Relaxed structures from a DFT study of interstitial P in GaP (F-43m)

They can include metastable forms, forms that only their symmetry keeps from distorting, and reference structures, such as a clean host or a free molecule. Many lattices were held, and may come from another functional. Learned potentials proposed many of the starting structures, and made any amorphous part.

A supercell with the defect (32 Ga and 33 P atoms, charge +1), relaxed in r2SCAN:
65
Lattice="0 0 10.9039 0 10.9039 0 -10.9039 0 0" pbc="T T T"
Ga -2.71 8.142 0.008
Ga -5.441 0.008 0.053
P -6.835 9.543 1.329
P -9.554 1.362 1.351
P -4.068 1.369 1.35
P -6.82 4.077 1.357
P -1.387 4.106 1.385
P -9.533 6.799 1.371
P -4.111 6.805 1.373
P -1.356 9.518 1.353
Ga -2.703 0.002 2.693
Ga -5.522 2.626 2.665
Ga -0.001 2.727 2.703
Ga -8.185 5.407 2.72
Ga -0.018 8.151 2.719
Ga -5.435 8.261 2.662
Ga -8.21 10.874 2.694
Ga -2.781 5.456 2.765
P -1.283 1.295 4.05
P -4.062 3.816 4.046
P -6.918 6.988 3.985
P -6.838 1.292 4.067
P -9.548 4.076 4.086
P -1.385 6.81 4.11
P -9.575 9.542 4.068
P -4.074 9.576 4.066
Ga -8.238 2.626 5.385
Ga -0.004 5.441 5.447
Ga -2.602 8.349 5.422
Ga -10.849 0.008 5.462
Ga -2.614 2.566 5.452
Ga -5.395 6.379 5.507
Ga -8.241 8.26 5.468
Ga -5.445 10.894 5.458
P -4.877 4.292 6.026
P -4.063 1.292 6.841
P -9.555 1.369 6.836
P -6.856 3.817 6.843
P -1.377 4.078 6.787
P -9.53 6.804 6.793
P -6.838 9.577 6.83
P -1.267 9.594 6.845
P -3.912 7.225 6.993
Ga -2.789 5.436 8.117
Ga -8.137 5.457 8.125
Ga -8.211 0.003 8.201
Ga -0.011 2.752 8.179
Ga -10.894 8.141 8.193
Ga -2.688 10.885 8.213
Ga -5.451 2.565 8.291
Ga -5.483 8.35 8.302
P -9.519 4.106 9.516
P -4.117 4.078 9.528
P -6.793 6.811 9.52
P -1.381 6.78 9.523
P -9.551 9.518 9.547
P -6.855 1.296 9.621
P -1.351 1.382 9.553
P -4.058 9.595 9.635
Ga -8.203 2.727 10.903
Ga -2.725 2.751 10.895
Ga -5.458 5.441 10.901
Ga -0.003 5.455 10.9
Ga -8.185 8.152 10.887
Ga -0.005 10.895 10.898

A supercell with the defect (32 Ga and 33 P atoms, charge +1), relaxed in HSE06:
65
Lattice="0 0 10.9039 0 10.9039 0 -10.9039 0 0" pbc="T T T"
Ga -2.711 8.14 0.007
Ga -5.442 0.009 0.055
P -9.554 1.362 1.35
P -6.837 9.543 1.328
P -4.068 1.371 1.351
P -6.819 4.077 1.355
P -1.389 4.107 1.386
P -9.533 6.799 1.371
P -4.109 6.803 1.375
P -1.358 9.517 1.352
Ga -2.705 0 2.694
Ga -5.522 2.627 2.667
Ga -0.002 2.727 2.703
Ga -8.185 5.405 2.719
Ga -0.017 8.151 2.719
Ga -5.436 8.26 2.659
Ga -8.21 10.875 2.694
Ga -2.778 5.456 2.771
P -1.284 1.294 4.048
P -6.922 6.989 3.982
P -6.838 1.291 4.066
P -4.063 3.817 4.054
P -9.549 4.077 4.086
P -1.384 6.811 4.112
P -9.576 9.543 4.067
P -4.076 9.574 4.066
Ga -8.236 2.627 5.382
Ga -0.003 5.441 5.449
Ga -2.6 8.35 5.423
Ga -10.849 0.009 5.462
Ga -2.613 2.565 5.451
Ga -5.396 6.384 5.508
Ga -8.244 8.26 5.468
Ga -5.446 10.893 5.458
P -4.867 4.3 6.036
P -4.067 1.298 6.837
P -9.552 1.37 6.836
P -6.849 3.817 6.84
P -1.378 4.077 6.785
P -9.529 6.803 6.795
P -6.837 9.574 6.828
P -1.268 9.597 6.846
P -3.909 7.227 6.995
Ga -2.791 5.431 8.113
Ga -8.132 5.456 8.126
Ga -8.21 0 8.199
Ga -0.009 2.751 8.179
Ga -10.897 8.139 8.193
Ga -2.693 10.889 8.211
Ga -5.453 2.564 8.291
Ga -5.481 8.35 8.304
P -9.518 4.107 9.515
P -4.118 4.077 9.526
P -6.792 6.811 9.521
P -1.384 6.776 9.52
P -9.552 9.517 9.546
P -6.856 1.294 9.62
P -1.352 1.383 9.552
P -4.057 9.597 9.636
Ga -8.202 2.726 10.902
Ga -2.724 2.751 10.895
Ga -5.455 5.441 10.901
Ga -0.004 5.454 10.9
Ga -8.185 8.151 10.887
Ga -0.006 10.895 10.898

A supercell with the defect (32 Ga and 33 P atoms, charge +1), relaxed in PBEsol:
65
Lattice="0 0 10.9039 0 10.9039 0 -10.9039 0 0" pbc="T T T"
Ga -2.711 8.141 0.004
Ga -5.439 0.008 0.058
P -9.554 1.362 1.35
P -6.836 9.543 1.33
P -1.358 9.518 1.35
P -4.067 1.373 1.353
P -6.818 4.076 1.354
P -1.387 4.109 1.384
P -9.533 6.801 1.371
P -4.11 6.806 1.371
Ga -5.519 2.631 2.67
Ga -0.001 2.727 2.701
Ga -8.187 5.403 2.717
Ga -0.017 8.154 2.719
Ga -5.436 8.257 2.663
Ga -8.209 10.877 2.695
Ga -2.706 10.902 2.693
Ga -2.779 5.459 2.766
P -1.28 1.29 4.045
P -4.055 3.823 4.049
P -6.924 6.983 3.979
P -6.836 1.294 4.068
P -9.55 4.076 4.086
P -1.383 6.813 4.109
P -9.574 9.544 4.067
P -4.077 9.574 4.067
Ga -8.234 2.631 5.385
Ga -2.607 2.563 5.447
Ga -0.004 5.443 5.446
Ga -2.602 8.349 5.42
Ga -10.847 0.008 5.465
Ga -5.398 6.363 5.506
Ga -8.241 8.257 5.467
Ga -5.446 10.895 5.458
P -4.845 4.278 6.058
P -4.069 1.304 6.836
P -9.551 1.373 6.837
P -6.853 3.823 6.848
P -1.376 4.076 6.784
P -9.533 6.806 6.794
P -6.837 9.574 6.827
P -1.27 9.597 6.846
P -3.909 7.224 6.995
Ga -2.796 5.427 8.108
Ga -8.137 5.459 8.124
Ga -0.009 2.752 8.18
Ga -10.9 8.14 8.193
Ga -8.211 10.902 8.198
Ga -2.696 10.892 8.209
Ga -5.457 2.563 8.298
Ga -5.483 8.349 8.303
P -9.519 4.109 9.516
P -4.119 4.076 9.528
P -6.794 6.812 9.52
P -1.388 6.775 9.516
P -9.554 9.518 9.545
P -6.86 1.29 9.625
P -1.352 1.383 9.552
P -4.058 9.598 9.634
Ga -8.203 2.727 10.903
Ga -2.723 2.752 10.895
Ga -5.458 5.443 10.9
Ga -0.004 5.457 10.899
Ga -8.185 8.154 10.887
Ga -0.006 10.896 10.897

A supercell with the defect (32 Ga and 33 P atoms, charge +1), relaxed in RPBE:
65
Lattice="0 0 10.9039 0 10.9039 0 -10.9039 0 0" pbc="T T T"
Ga -2.709 8.135 0.003
Ga -5.438 0.012 0.064
P -9.555 1.363 1.349
P -6.838 9.542 1.329
P -1.357 9.515 1.349
P -4.065 1.379 1.356
P -6.819 4.076 1.351
P -1.39 4.114 1.388
P -9.533 6.799 1.371
P -4.11 6.804 1.372
Ga -5.525 2.633 2.671
Ga -0.005 2.728 2.698
Ga -8.189 5.397 2.715
Ga -0.018 8.15 2.718
Ga -5.439 8.254 2.662
Ga -8.212 10.876 2.692
Ga -2.708 10.9 2.69
Ga -2.786 5.458 2.774
P -1.279 1.286 4.042
P -6.926 6.974 3.978
P -6.837 1.29 4.067
P -4.063 3.828 4.054
P -9.553 4.076 4.085
P -1.385 6.81 4.111
P -9.575 9.542 4.065
P -4.079 9.571 4.066
Ga -8.232 2.633 5.379
Ga -2.607 2.559 5.444
Ga -0.004 5.443 5.447
Ga -2.594 8.355 5.418
Ga -10.841 0.012 5.466
Ga -5.393 6.379 5.513
Ga -8.242 8.254 5.464
Ga -5.445 10.894 5.459
P -4.841 4.286 6.062
P -4.067 1.299 6.837
P -9.547 1.378 6.839
P -6.848 3.829 6.841
P -1.377 4.074 6.782
P -9.532 6.804 6.793
P -6.838 9.571 6.825
P -1.263 9.6 6.849
P -3.9 7.238 7.004
Ga -2.801 5.425 8.103
Ga -8.13 5.459 8.117
Ga -0.009 2.756 8.182
Ga -10.901 8.135 8.195
Ga -8.213 10.9 8.196
Ga -2.693 10.89 8.211
Ga -5.46 2.558 8.298
Ga -5.486 8.356 8.311
P -9.516 4.114 9.513
P -4.121 4.074 9.527
P -6.793 6.81 9.519
P -1.389 6.768 9.515
P -9.555 9.515 9.545
P -6.862 1.286 9.626
P -1.351 1.385 9.553
P -4.054 9.601 9.641
Ga -8.206 2.729 10.899
Ga -2.722 2.756 10.895
Ga -5.456 5.443 10.9
Ga -0.004 5.456 10.899
Ga -8.186 8.15 10.886
Ga -0.006 10.895 10.897
